Relaxed crystal structures

Y3Pd2Ag3 (P-62m), relaxed in r2SCAN+rVV10:
{"group": "P-62m", "cell": {"a": 7.343, "c": 3.67}, "sites": [["Y", "3f", 0.405, 0, 0], ["Pd", "2d", "1/3", "2/3", 0.5], ["Ag", "3g", 0.7722, 0, 0.5]]}

Lu2IrAg (Fm-3m), relaxed in r2SCAN+rVV10:
{"group": "Fm-3m", "cell": {"a": 6.808}, "sites": [["Lu", "8c", 0.25, 0.25, 0.25], ["Ir", "4a", 0, 0, 0], ["Ag", "4b", 0.5, 0.5, 0.5]]}

Sc2CoAgSn2 (Pmc21), relaxed in r2SCAN+rVV10:
{"group": "Pmc2_1", "cell": {"a": 4.455, "b": 7.725, "c": 6.887}, "sites": [["Sc", "2a", 0, 0.4682, 0], ["Sc", "2b", 0.5, 0.0197, -0.0038], ["Co", "2a", 0, 0.1849, 0.3589], ["Ag", "2b", 0.5, 0.3301, 0.6897], ["Sn", "2a", 0, 0.8656, 0.2379], ["Sn", "2b", 0.5, 0.6728, 0.7663]]}

Sc2CoAgSn2 (P21/m), relaxed in r2SCAN+rVV10:
{"group": "P2_1/m", "cell": {"a": 6.902, "b": 4.438, "c": 7.7, "beta": 87.37}, "sites": [["Sc", "2e", 0.0024, 0.25, 0.691], ["Sc", "2e", 0.4996, 0.25, 0.7673], ["Co", "2e", 0.3408, 0.25, 0.4392], ["Ag", "2e", 0.8416, 0.25, 0.066], ["Sn", "2e", 0.2491, 0.25, 0.1187], ["Sn", "2e", 0.7217, 0.25, 0.4082]]}

Sc2IrAg (Fm-3m), relaxed in r2SCAN+rVV10:
{"group": "Fm-3m", "cell": {"a": 6.574}, "sites": [["Sc", "8c", 0.25, 0.25, 0.25], ["Ir", "4a", 0, 0, 0], ["Ag", "4b", 0.5, 0.5, 0.5]]}

Pd4Ag7Au (P-1), relaxed in r2SCAN+rVV10:
{"group": "P-1", "cell": {"a": 4.899, "b": 5.692, "c": 7.465, "alpha": 79.34, "beta": 71.27, "gamma": 90.01}, "sites": [["Pd", "2i", -0.0003, 0.3337, 0.6681], ["Pd", "2i", 0.5003, 0.9158, 0.3343], ["Ag", "1a", 0, 0, 0], ["Ag", "2i", 0.0034, 0.8357, 0.6628], ["Ag", "2i", 0.4953, 0.4163, 0.3367], ["Ag", "2i", 0.4979, 0.752, 0.0013], ["Au", "1c", 0, 0.5, 0]]}

Y3Pd2Ag3 (Cmcm), relaxed in r2SCAN+rVV10:
{"group": "Cmcm", "cell": {"a": 3.849, "b": 10.167, "c": 17.434}, "sites": [["Y", "8f", 0, 0.4421, 0.1055], ["Y", "4c", 0, 0.1771, 0.25], ["Pd", "8f", 0, 0.7296, 0.1254], ["Ag", "8f", 0, 0.1419, 0.0238], ["Ag", "4c", 0, 0.8988, 0.25]]}
